Relaxed structures: amorphous SiO2/HfO2 with an oxide layer of 75% Ti and 25% Pa

Each slab has the added oxide between SiO2 below and HfO2 above. Learned potentials melted, quenched and relaxed it. DFT then relaxed only its middle, for up to 12 steps.

A slab (Hf24O113Pa2Si24Ti6), relaxed in r2SCAN:
169
Lattice="10.5 0 0 0 10.5 0 0 0 29" pbc="T T F"
O 8.393 4.509 5.086
O 8.244 7.063 5.076
O 7.973 9.884 5.16
O 0.347 5.81 5.297
O 7.394 2.097 5.428
O 5.726 4.216 5.561
O 3.001 4.612 5.59
Si 9.213 5.822 5.612
O 9.852 1.128 5.764
Si 8.248 0.815 5.936
Si 7.237 3.66 5.864
Si 8.273 8.459 5.917
O 0.649 3.451 6.007
Si 1.443 4.853 6.1
O 4.195 2.248 6.197
Si 4.308 3.884 6.284
O 9.821 8.393 6.354
Si 0.405 1.994 6.644
O 1.873 1.411 6.895
O 9.158 5.789 7.239
O 1.326 9.439 7.164
Si 3.43 1.327 7.284
O 7.431 8.527 7.332
O 3.8 10.243 7.389
O 7.784 0.582 7.49
O 7.485 3.846 7.477
O 1.698 5.361 7.631
Si 0.031 8.687 7.756
O 4.382 4.26 7.888
O 10.147 2.132 8.04
O 3.086 7.684 7.951
Si 2.68 9.255 8.012
Si 8.338 4.94 8.335
Si 7.905 9.722 8.371
Si 1.965 6.646 8.57
O 0.535 7.417 8.627
O 9.495 9.501 8.701
O 3.798 1.893 8.757
Si 4.285 3.352 9.25
O 9.305 4.129 9.336
O 7.674 5.987 9.433
Si 10.011 2.686 9.562
O 2.456 9.555 9.605
O 6.865 9.875 9.556
O 5.791 3.462 9.889
O 2.658 6.108 9.884
O 0.962 3.034 10.177
O 9.226 1.702 10.586
O 3.396 3.695 10.562
Si 7.702 5.812 11.044
Si 1.88 9.306 11.107
Si 6.517 9.727 11.124
O 5.652 8.332 11.18
Si 1.954 3.546 11.338
O 0.552 10.183 11.252
Si 6.169 3.939 11.37
O 5.973 5.718 11.429
Si 2.316 6.394 11.433
O 1.463 7.752 11.404
O 7.766 4.24 11.511
O 5.618 0.47 11.681
Ti 9.465 0.323 11.842
O 1.581 5.044 11.912
O 7.937 9.756 11.878
O 8.403 6.889 11.957
O 3.697 6.669 12.219
Si 5.232 7.113 12.157
O 3.005 9.668 12.223
O 5.524 3.038 12.484
O 1.915 2.546 12.588
Si 5.533 1.47 12.97
O 10.084 8.496 13.27
Si 9.126 7.219 13.448
O 9.836 0.689 13.528
O 5.851 7.352 13.559
O 4.196 1.188 13.84
O 9.904 5.833 13.775
O 6.835 1.31 13.888
Ti 3.258 9.993 13.997
O 3.514 3.932 14.109
Ti 2.303 2.497 14.418
Ti 0.329 9.78 14.4
O 1.867 0.612 14.591
O 8.129 7.514 14.678
O 1.984 8.653 14.679
O 4.445 9.003 15.03
O 0.726 3.244 15.146
Ti 9.908 4.554 15.069
O 8.472 3.506 15.291
Hf 6.389 8.081 15.382
Ti 3.869 4.463 15.744
O 2.56 5.779 15.845
Pa 7.265 1.789 15.925
O 5.061 6.39 15.939
O 10.143 9.503 15.925
Hf 3.112 7.653 16.027
O 6.724 9.96 16.101
O 5.628 3.15 16.2
O 3.057 2.851 16.311
O 10.078 5.247 16.732
O 9.078 1.216 16.91
O 6.871 7.75 17.519
O 1.042 1.016 17.66
Pa 0.081 2.873 17.724
O 2 7.775 17.716
O 4.447 8.215 17.693
O 6.294 1.257 17.847
Hf 9.627 9.981 17.826
Hf 4.532 2.366 17.915
O 4.228 4.63 17.856
Hf 5.466 6.307 17.928
O 9.706 7.933 17.958
O 3.8 0.523 18.232
Hf 0.524 6.417 18.189
Hf 5.94 9.794 18.209
O 8.584 3.221 18.275
O 1.368 4.551 18.332
O 7.165 5.569 18.694
O 7.891 9.571 18.899
Hf 8.204 7.413 19.241
O 3.022 2.747 19.321
Hf 2.045 0.925 19.442
Hf 2.992 4.769 19.493
Hf 3.306 8.208 19.49
O 5.619 3 19.639
Hf 7.401 3.872 19.642
O 10.492 10.282 19.568
O 9.734 6.048 19.726
O 4.496 6.339 19.714
O 0.426 2.435 19.812
O 1.829 6.561 19.995
O 5.17 9.329 20
O 2.294 9.648 20.165
O 6.99 7.035 20.866
O 9.248 8.109 21.026
O 8.671 3.903 21.202
O 3.63 4.451 21.375
Hf 10.055 9.981 21.449
O 3.647 1.071 21.535
O 6.261 1.069 21.484
O 8.967 1.173 21.513
O 6.158 4.516 21.494
O 3.697 7.921 21.499
O 0.875 4.543 21.718
Hf 0.206 6.54 21.701
Hf 5.137 2.797 21.871
Hf 5.243 6.331 21.901
O 0.947 0.885 22.042
Hf 10.305 2.742 21.978
O 0.969 8.488 22.248
Hf 5.044 10.01 22.213
Hf 7.818 7.752 22.572
O 5.843 8.279 22.702
Hf 7.729 4.444 22.896
O 9.122 6.177 22.908
Hf 7.597 1.131 23.049
Hf 2.423 4.546 23.02
O 8.557 9.652 23.011
Hf 2.523 1.267 23.181
Hf 2.663 7.893 23.157
O 3.77 2.868 23.411
O 6.491 2.883 23.379
O 6.692 6.118 23.398
O 3.848 6.159 23.42
O 8.966 2.8 23.53
O 1.394 6.302 23.462
O 1.292 2.876 23.583
O 3.224 9.848 23.606
O 5.981 0.188 23.788

A slab (Hf24O113Pa2Si24Ti6), relaxed in r2SCAN:
169
Lattice="10.5 0 0 0 10.5 0 0 0 29" pbc="T T F"
O 4.413 2.258 5.121
O 3.94 5.146 5.171
O 2.058 3.404 5.31
O 4.41 7.723 5.425
O 5.436 10.142 5.512
O 2.868 0.084 5.582
O 1.858 6.798 5.58
O 9.622 7.086 5.629
Si 3.628 3.621 5.655
O 0.536 1.276 5.819
O 7.02 7.79 5.787
Si 4.308 0.776 5.87
Si 3.434 6.524 5.907
O 0.703 9.109 6
Si 5.616 8.594 6.076
Si 0.883 2.815 6.239
O 10.113 3.799 6.151
O 7.891 5.193 6.26
Si 0.564 7.515 6.257
Si 1.424 10.497 6.318
Si 8.194 6.815 6.381
Si 8.693 3.921 6.924
O 8.135 2.381 6.972
O 3.928 3.719 7.244
O 4.317 1.161 7.461
O 3.536 6.479 7.517
O 5.439 8.671 7.693
O 1.507 2.741 7.755
O 1.609 0.13 7.94
O 0.491 7.145 7.853
O 6.822 0.281 7.989
O 8.406 7.182 7.961
Si 4.563 2.6 8.198
Si 7.302 1.797 8.256
O 6.127 2.892 8.296
O 8.848 4.271 8.485
Si 1.221 1.483 8.742
Si 6.03 9.64 8.843
Si 9.74 7.282 8.9
O 10.159 1.517 9.111
Si 3.649 6.642 9.134
O 5.233 6.619 9.597
O 2.914 8.039 9.576
O 4.13 2.743 9.716
O 9.816 8.66 9.702
O 7.823 1.812 9.793
O 7.115 8.963 9.868
O 4.895 10.203 9.856
Si 8.816 4.77 9.995
O 9.675 6.139 10.046
O 2.962 5.525 10.118
O 1.935 1.651 10.167
Si 9.307 2.015 10.398
O 7.293 5.04 10.409
O 9.501 3.579 10.838
Si 6.045 5.943 10.848
Si 3.211 2.244 10.93
Si 2.315 8.561 10.997
O 1.207 9.822 11.019
Si 10.482 8.727 11.176
O 1.092 7.543 11.49
Si 4.637 10.204 11.477
Si 3.383 5.029 11.638
Ti 7.337 8.764 11.617
O 9.576 1.142 11.696
O 5.019 5.028 11.673
O 3.967 1.126 11.823
O 2.847 3.514 11.84
O 6.683 7.121 11.801
O 3.601 9.005 11.865
O 9.212 8.945 12.188
O 6.058 9.895 12.217
O 2.909 5.956 12.855
Pa 10.022 0.412 13.643
O 0.954 9.414 13.973
O 8.183 0.756 14.387
O 0.752 1.864 14.4
Ti 3.255 6.439 14.621
O 4.502 7.753 14.698
O 4.555 0.302 15.093
O 1.891 7.324 15.391
O 7.024 8.565 15.422
O 5.868 3.003 15.472
Si 1.144 8.743 15.456
Ti 5.273 9.161 15.542
O 3.404 5.046 15.713
O 10.097 8.286 15.856
O 8.344 2.961 16.1
Ti 8.222 1.215 16.203
Ti 4.908 1.73 16.241
O 7.296 5.649 16.213
O 2.037 9.902 16.25
O 9.959 0.47 16.342
Hf 1.268 1.658 16.318
Hf 8.354 7.48 16.372
O 3.13 2.386 16.499
O 6.531 0.524 16.602
Ti 6.898 4.008 16.775
O 4.805 9.005 17.336
O 0.61 3.195 17.374
Hf 3.317 4.395 17.598
O 5.224 3.297 17.853
O 8.218 8.841 17.924
O 9.022 6.393 18.029
O 4.483 5.867 18.136
O 4.632 0.779 18.237
O 1.445 5.534 18.208
O 1.298 0.757 18.255
O 8.295 0.891 18.331
O 1.162 8.745 18.286
Hf 3.011 9.875 18.272
O 8.096 3.821 18.378
Hf 10.011 4.556 18.434
Hf 6.467 10.057 18.447
Hf 9.981 9.968 18.569
O 2.96 3.176 19.391
O 6.385 8.327 19.531
O 3.335 8.364 19.527
Hf 4.784 2.185 19.745
Hf 4.875 6.898 19.739
Pa 1.358 7.117 19.65
Hf 8.21 7.227 19.733
Hf 1.327 2.007 19.838
Hf 8.129 2.304 19.846
O 10.107 3.181 19.915
O 9.828 8.462 19.951
O 2.963 0.615 20.203
O 6.474 0.608 20.163
O 10.132 0.609 20.224
O 10.037 5.823 20.215
O 6.423 3.124 20.26
O 3.037 5.938 20.341
O 6.631 5.947 20.263
O 1.282 1.768 21.891
O 4.783 1.766 21.889
O 8.284 1.766 21.889
O 1.282 7.019 21.899
O 4.782 7.017 21.894
O 8.287 7.016 21.897
O 1.284 4.493 22.091
O 4.783 4.492 22.09
O 8.286 4.491 22.089
O 1.285 9.741 22.088
O 4.785 9.74 22.086
O 8.288 9.739 22.089
Hf 3.035 0.356 22.374
Hf 6.537 0.354 22.373
Hf 10.036 0.356 22.376
Hf 3.034 5.607 22.382
Hf 6.535 5.605 22.38
Hf 10.035 5.607 22.383
Hf 1.284 3.019 23.477
Hf 4.784 3.017 23.475
Hf 8.285 3.017 23.475
Hf 1.285 8.272 23.481
Hf 4.785 8.27 23.478
Hf 8.287 8.269 23.48
O 3.037 1.725 23.845
O 6.534 1.725 23.843
O 10.032 1.724 23.848
O 6.532 6.977 23.848
O 3.033 4.165 23.905
O 6.534 4.165 23.903
O 10.035 4.164 23.905
O 3.04 6.976 23.854
O 10.033 6.974 23.857
O 3.034 9.418 23.901
O 6.536 9.417 23.901
O 10.037 9.416 23.904

A slab (Hf24O113Pa2Si24Ti6), relaxed in r2SCAN:
169
Lattice="10.5 0 0 0 10.5 0 0 0 29" pbc="T T F"
O 0.461 9.756 5.107
O 0.655 1.933 5.212
O 9.621 7.134 5.302
O 3.019 0.403 5.54
O 9.746 4.379 5.606
Si 1.363 0.512 5.716
Si 9.87 8.713 5.8
O 8.379 9.39 5.79
Si 10.28 2.947 6.197
Si 9.252 5.818 6.25
O 5.738 10.232 6.219
Si 4.124 10.233 6.597
O 8.962 2.128 6.735
O 7.651 5.815 6.655
O 4.944 6.432 6.733
O 3.642 8.702 6.658
Si 7.14 9.61 6.847
O 2.16 6.698 7.196
O 1.25 0.537 7.333
O 0.056 8.493 7.253
Si 6.43 6.566 7.448
Si 3.674 7.267 7.368
O 0.745 3.134 7.513
O 6.796 8.162 7.511
O 10.139 5.967 7.606
Si 0.728 7.141 7.849
O 7.773 0.113 7.961
O 4.055 0.388 8.091
Si 8.644 1.46 8.187
Si 0.999 1.764 8.369
O 10.053 1.372 9.019
O 6.143 5.999 8.969
O 3.961 7.389 8.964
O 2.302 2.055 9.257
O 7.606 2.143 9.333
Si 3.699 1.229 9.399
O 1.131 7.402 9.372
O 4.962 2.157 9.776
Si 5.178 6.904 9.934
Si 6.424 1.794 10.423
O 5.917 8.232 10.438
O 3.385 0.117 10.479
O 6.316 0.247 10.928
Si 1.463 7.582 10.923
O 8.286 9.236 11.149
O 4.72 5.99 11.174
O 0.288 8.563 11.403
Si 6.682 9.244 11.419
O 2.793 8.363 11.455
O 1.422 6.106 11.561
O 6.513 2.665 11.8
Si 2.998 9.946 11.852
Si 9.384 8.635 12.129
O 1.624 0.1 12.429
O 0.993 3.568 12.376
O 9.02 7.176 12.636
Si 1.645 5.021 12.722
Si 4.572 5.657 12.747
O 9.438 1.87 12.803
O 6.481 8.642 12.944
O 4.179 10.331 12.881
O 3.217 4.803 12.969
O 9.17 4.52 13.145
Si 10.149 3.254 13.232
Si 6.179 3.132 13.311
O 5.782 4.705 13.264
O 9.702 9.705 13.388
O 4.492 6.988 13.664
Si 0.838 10.024 13.715
O 6.962 0.417 13.767
O 4.952 2.322 14.109
O 0.91 5.534 14.086
Ti 9.218 6.123 14.095
Ti 8.611 0.965 14.156
O 1.681 8.769 14.246
Ti 5.203 0.365 14.307
O 7.494 2.889 14.254
Ti 6.152 7.818 14.604
O 0.561 0.748 14.708
O 7.569 6.688 14.837
O 0.101 3.042 14.868
O 4.655 9.186 15.092
O 10.065 7.323 15.248
Pa 3.114 7.83 15.547
Si 1.325 1.9 15.64
O 2.799 1.094 15.808
O 2.223 3.37 15.786
O 8.559 1.427 15.937
Ti 0.799 4.725 15.919
O 9.331 4.941 15.869
O 5.123 6.8 16.023
O 6.983 8.985 15.97
O 5.485 0.911 16.182
Hf 8.048 3.439 16.159
Hf 4.201 2.57 16.376
O 2.116 6.017 16.366
O 9.784 9.75 16.437
O 6.083 3.9 16.457
Pa 8.893 8.001 16.777
O 2.52 9.126 17.008
O 0.702 1.606 17.186
Ti 6.368 10.197 17.463
Hf 5.477 5.557 17.561
Hf 9.237 0.722 17.84
O 0.629 4.446 17.784
O 7.366 6.532 17.814
O 3.934 4.149 17.894
O 8.866 2.968 17.956
Hf 2.169 0.312 18.097
O 3.753 1.637 18.125
O 0.457 7.269 18.165
O 8.047 9.474 18.208
O 7.147 1.222 18.284
O 3.872 6.764 18.277
Hf 1.996 5.884 18.47
O 5.138 9.447 18.494
O 0.219 10.227 18.875
O 6.448 4.545 19.183
Hf 7.413 2.807 19.631
Hf 0.106 3.442 19.612
O 2.508 9.542 19.628
Hf 3.661 2.998 19.668
Hf 4.081 8.226 19.671
Hf 0.553 8.47 19.749
Hf 7.651 6.164 19.762
O 2.034 4.409 19.863
O 2.037 1.86 20.022
O 9.007 4.571 20.005
O 9.277 1.853 20.113
O 5.548 2.178 20.205
O 2.162 7.137 20.167
O 5.77 7.055 20.187
O 9.238 7.338 20.163
O 0.426 3.149 21.82
O 3.924 3.15 21.817
O 7.425 3.151 21.817
O 0.429 8.402 21.813
O 3.927 8.4 21.815
O 7.429 8.402 21.814
O 0.426 0.622 22.013
O 3.926 0.623 22.01
O 7.428 0.625 22.012
O 0.423 5.873 22.014
O 3.927 5.874 22.013
O 7.424 5.873 22.012
Hf 2.175 1.737 22.301
Hf 5.677 1.738 22.299
Hf 9.178 1.738 22.303
Hf 2.175 6.987 22.297
Hf 5.676 6.989 22.299
Hf 9.174 6.987 22.3
Hf 0.425 4.401 23.404
Hf 3.925 4.401 23.402
Hf 7.423 4.401 23.402
Hf 0.426 9.649 23.401
Hf 3.926 9.651 23.399
Hf 7.427 9.652 23.399
O 2.176 0.296 23.827
O 5.675 0.297 23.824
O 9.175 0.298 23.829
O 2.176 3.105 23.774
O 5.675 3.105 23.772
O 9.177 3.106 23.774
O 2.175 5.547 23.825
O 5.675 5.547 23.826
O 9.172 5.547 23.828
O 2.175 8.355 23.768
O 5.678 8.357 23.77
O 9.176 8.356 23.771

A slab (Hf24O113Pa2Si24Ti6), relaxed in r2SCAN:
169
Lattice="10.5 0 0 0 10.5 0 0 0 29" pbc="T T F"
O 3.448 8.718 5.114
O 6.03 9.548 5.243
O 0.634 7.739 5.268
O 8.596 8.468 5.602
O 4.009 0.845 5.71
Si 2.166 7.961 5.839
Si 4.506 9.771 5.825
O 7.993 0.663 5.875
O 9.42 3.087 5.993
Si 7.485 9.611 6.016
O 9.349 5.873 6.085
O 2.666 6.396 6.066
O 3.148 3.468 6.177
Si 9.773 7.464 6.158
O 10.472 0.589 6.259
Si 9.185 1.55 6.553
Si 3.411 1.947 6.772
Si 9.834 4.478 6.799
Si 2.521 4.906 6.774
O 0.948 4.583 6.948
O 1.863 9.152 6.954
Si 1.078 0.036 7.315
O 2.069 1.305 7.431
O 4.611 9.432 7.423
O 7.209 9.273 7.579
O 10.144 7.732 7.735
O 4.399 2.02 8.07
O 3.348 5.159 8.131
O 8.902 1.745 8.153
O 9.188 4.302 8.287
Si 5.838 8.989 8.377
O 0.243 10.16 8.655
O 5.655 7.423 8.766
Si 9.299 2.957 9.143
Si 10.331 8.63 9.086
O 5.808 10.33 9.35
Si 5.11 1.31 9.392
O 0.245 2.647 9.743
Si 3.096 4.891 9.717
O 6.155 2.483 9.877
O 0.886 7.769 9.954
O 1.62 5.354 10.143
O 9.113 8.864 10.138
O 3.146 3.349 10.156
Si 5.4 6.88 10.303
O 4.324 5.693 10.406
O 8.445 3.184 10.5
O 4.216 1.136 10.727
O 6.845 6.325 10.808
Si 0.747 6.464 10.925
O 1.763 1.108 11.037
Si 0.318 1.791 11.124
O 9.699 5.927 11.149
O 9.653 0.708 11.237
Si 3.032 2.101 11.182
Si 7.064 2.718 11.173
O 4.902 8.14 11.163
Si 9.377 9.633 11.574
Ti 8.066 5.647 11.898
O 6.945 1.546 12.276
O 6.983 3.953 12.315
O 7.941 9.639 12.29
O 0.302 2.803 12.401
O 1.396 6.721 12.36
O 0.042 9.011 12.475
O 2.942 2.691 12.692
Si 4.646 8.701 12.674
O 5.351 10.155 12.823
O 3.07 8.937 12.914
Si 6.904 10.469 13.21
O 7.96 6.523 13.435
Ti 1.518 8.202 13.437
Si 1.524 2.955 13.488
O 5.297 7.596 13.687
Ti 6.837 2.79 13.999
O 1.486 4.396 14.161
O 7.382 1.054 14.477
O 6.943 9.311 14.509
O 1.326 1.811 14.619
O 5.187 2.711 14.609
Ti 6.834 7.339 14.673
O 2.13 7.063 14.866
O 1.036 9.416 14.936
O 7.654 3.765 15.289
O 6.199 5.888 15.654
Pa 1.331 5.56 15.944
Pa 1.122 0.412 16.142
O 10.208 6.899 16.059
Hf 7.464 10.236 16.22
Ti 4.505 2.401 16.301
O 7.775 8.043 16.287
O 9.388 0.446 16.383
O 3.377 0.905 16.425
Si 6.871 4.652 16.441
O 3.419 3.878 16.591
O 0.168 3.989 16.689
O 5.926 0.912 17.012
O 5.881 3.585 17.238
O 7.902 5.218 17.595
Hf 9.289 7.673 17.634
O 2.721 6.023 17.948
O 0.866 1.671 18.02
O 2.927 9.137 17.999
O 0.197 9.278 18.044
O 8.156 9.606 18.111
O 8.48 2.293 18.229
O 5.504 9.034 18.151
Hf 4.284 0.229 18.267
Hf 9.559 4.064 18.335
Ti 4.096 4.278 18.349
O 5.26 5.819 18.308
O 10.381 5.966 18.411
O 3.936 2.315 18.485
Hf 9.501 0.572 18.621
Hf 4.132 7.512 18.583
O 7.969 7.386 19.319
Hf 6.842 5.708 19.629
Hf 1.564 9.216 19.645
Hf 1.971 2.224 19.666
Hf 6.951 2.321 19.67
O 2.793 4.166 19.69
Hf 1.467 5.892 19.659
Hf 6.887 9.227 19.669
O 2.849 0.413 19.806
O 8.05 4.096 19.928
O 5.569 0.515 19.955
O 0.342 3.869 19.952
O 5.519 3.926 20.027
O 2.813 7.518 20.038
O 8.055 0.577 20.069
O 0.328 0.47 20.164
O 5.543 7.527 20.166
O 0.323 7.614 20.179
O 1.451 2.267 21.761
O 6.701 2.257 21.762
O 1.453 5.756 21.755
O 6.702 5.759 21.758
O 1.453 9.259 21.76
O 6.703 9.253 21.761
O 9.427 5.759 21.948
O 4.176 2.257 21.954
O 9.424 2.262 21.952
O 4.178 5.757 21.951
O 4.177 9.256 21.952
O 9.429 9.262 21.954
Hf 0.041 0.512 22.244
Hf 5.292 0.506 22.245
Hf 0.044 4.011 22.242
Hf 5.292 4.008 22.244
Hf 0.044 7.508 22.239
Hf 5.295 7.506 22.244
Hf 2.707 2.258 23.343
Hf 7.958 2.259 23.345
Hf 2.708 5.756 23.34
Hf 7.961 5.757 23.342
Hf 2.709 9.255 23.342
Hf 7.959 9.257 23.343
O 1.415 0.514 23.714
O 6.664 0.507 23.714
O 1.416 4.014 23.717
O 6.667 4.011 23.714
O 1.417 7.508 23.711
O 6.668 7.508 23.718
O 3.855 0.505 23.767
O 9.105 0.51 23.77
O 3.857 4.007 23.768
O 9.108 4.009 23.767
O 3.857 7.506 23.768
O 9.109 7.507 23.764

A slab (Hf24O113Pa2Si24Ti6), relaxed in r2SCAN:
169
Lattice="10.5 0 0 0 10.5 0 0 0 29" pbc="T T F"
O 0.962 0.732 5.229
O 6.463 9.793 5.175
O 8.982 10.395 5.236
O 8.366 7.775 5.413
O 3.79 0.089 5.457
O 9.45 2.54 5.477
O 7.145 3.904 5.556
Si 9.97 1.032 5.836
O 9.337 5.275 5.786
Si 7.912 9.303 5.754
O 4.889 5.607 5.859
O 4.597 8.189 5.903
Si 5.062 9.721 6.013
Si 2.286 0.317 6.093
O 4.737 3.018 6.099
Si 8.681 3.822 6.124
Si 5.747 4.28 6.291
Si 9.066 6.73 6.468
Si 4.341 6.861 6.764
O 0.046 7.358 6.798
O 1.889 9.407 6.804
O 2.49 1.681 6.966
O 2.732 6.909 7.109
Si 3.699 2.698 7.289
Si 1.471 7.931 7.362
O 7.829 9.237 7.388
O 9.979 0.842 7.452
O 5.452 10.163 7.552
O 8.748 3.639 7.744
O 8.011 6.479 7.728
O 3.157 4.156 7.829
O 6.177 4.528 7.842
O 5.326 6.929 8.074
Si 6.609 5.971 8.448
Si 6.807 9.943 8.442
O 4.516 2.015 8.508
O 0.675 4.201 8.468
O 7.697 0.774 8.816
Si 9.32 0.761 8.915
O 1.141 8.01 8.944
Si 9.747 3.635 9.005
Si 2.162 4.202 9.133
O 9.877 9.883 9.581
O 9.787 2.138 9.65
Si 3.656 1.737 9.861
O 2.428 2.804 9.919
O 6.405 9.408 9.924
O 7.009 6.006 9.999
Si 0.022 8.447 10.029
O 2.948 0.299 10.081
O 9.277 4.683 10.111
O 2.451 5.369 10.238
O 9.374 7.332 10.346
Si 8.513 5.981 10.663
O 4.739 2.022 11.018
O 0.909 8.733 11.361
Si 6.743 9.502 11.538
Ti 2.009 10.206 11.552
O 4.19 6.721 11.748
Si 3.058 5.556 11.758
O 8.238 10.061 11.775
O 6.533 7.98 12.023
O 0.705 0.741 12.138
Si 4.915 3.033 12.244
O 3.783 4.167 12.216
O 8.285 5.655 12.222
O 6.408 3.625 12.257
O 5.818 10.442 12.513
Si 5.363 7.171 12.802
Ti 9.695 10.346 12.843
O 1.933 5.908 12.877
O 3.233 10.306 12.869
Si 7.185 4.823 13.073
Si 4.614 0.347 13.507
O 6.008 5.856 13.482
O 4.594 2.047 13.559
O 9.904 8.817 13.779
O 4.777 8.138 13.926
O 9.418 1.147 14.036
O 0.37 3.906 13.987
O 7.905 4.147 14.326
Ti 1.362 5.305 14.522
Ti 0.101 2.316 14.819
O 1.991 8.444 14.83
O 4.546 0.051 15.118
O 2.8 4.461 15.2
O 1.883 1.904 15.315
Ti 0.266 8.361 15.317
Hf 3.756 8.574 15.537
Pa 3.74 2.655 15.848
O 0.342 6.423 15.763
O 5.709 3.083 16.04
O 9.705 2.918 16.242
O 4.182 6.728 16.197
O 10.492 9.856 16.202
Hf 7.707 4.127 16.266
O 7.028 5.94 16.292
O 3.834 8.877 17.632
Pa 5.479 6.314 17.698
O 9.089 4.714 17.842
O 1.29 8.099 17.831
O 4.03 1.381 17.865
O 4.013 4.167 17.857
O 1.2 4.579 17.902
O 9.287 8.079 17.947
O 6.43 8.346 17.876
O 1.27 1.199 17.958
O 9.277 1.109 18.097
O 6.486 1.268 18.068
O 6.56 4.261 18.062
Hf 0.12 6.392 18.137
Hf 0.061 2.839 18.233
Hf 0.083 9.925 18.213
Hf 5.398 10.045 18.355
Ti 5.438 2.806 18.604
Hf 2.695 8.173 19.333
Hf 2.672 4.631 19.387
Hf 7.961 8.149 19.423
Hf 7.954 1.123 19.546
Hf 2.664 1.174 19.467
O 6.87 6.377 19.483
Hf 7.976 4.649 19.557
O 1.585 6.399 19.613
O 4.092 6.458 19.563
O 1.601 2.912 19.742
O 1.612 9.883 19.665
O 6.841 9.898 19.782
O 9.37 2.972 19.9
O 9.396 6.328 19.896
O 9.353 9.838 19.931
O 4.146 9.965 19.922
O 4.15 2.841 19.981
O 6.792 2.859 19.956
O 2.992 1.145 21.596
O 8.245 1.151 21.582
O 2.993 4.635 21.603
O 8.245 4.647 21.582
O 2.995 8.133 21.596
O 8.248 8.145 21.58
O 0.27 1.147 21.792
O 5.516 1.147 21.78
O 0.271 4.645 21.795
O 5.518 4.645 21.786
O 0.274 8.147 21.787
O 5.519 8.143 21.776
Hf 4.398 2.895 22.082
Hf 9.655 2.897 22.074
Hf 4.401 6.393 22.081
Hf 9.656 6.397 22.07
Hf 4.402 9.893 22.073
Hf 9.657 9.897 22.071
Hf 1.738 1.143 23.183
Hf 6.986 1.147 23.165
Hf 1.736 4.642 23.187
Hf 6.99 4.647 23.167
Hf 1.738 8.142 23.181
Hf 6.989 8.146 23.162
O 8.277 2.901 23.539
O 8.277 6.401 23.534
O 3.029 9.888 23.544
O 8.277 9.897 23.532
O 0.586 2.894 23.611
O 3.029 2.887 23.56
O 5.838 2.897 23.601
O 0.585 6.397 23.607
O 3.028 6.391 23.555
O 5.838 6.4 23.601
O 0.587 9.895 23.608
O 5.838 9.897 23.595
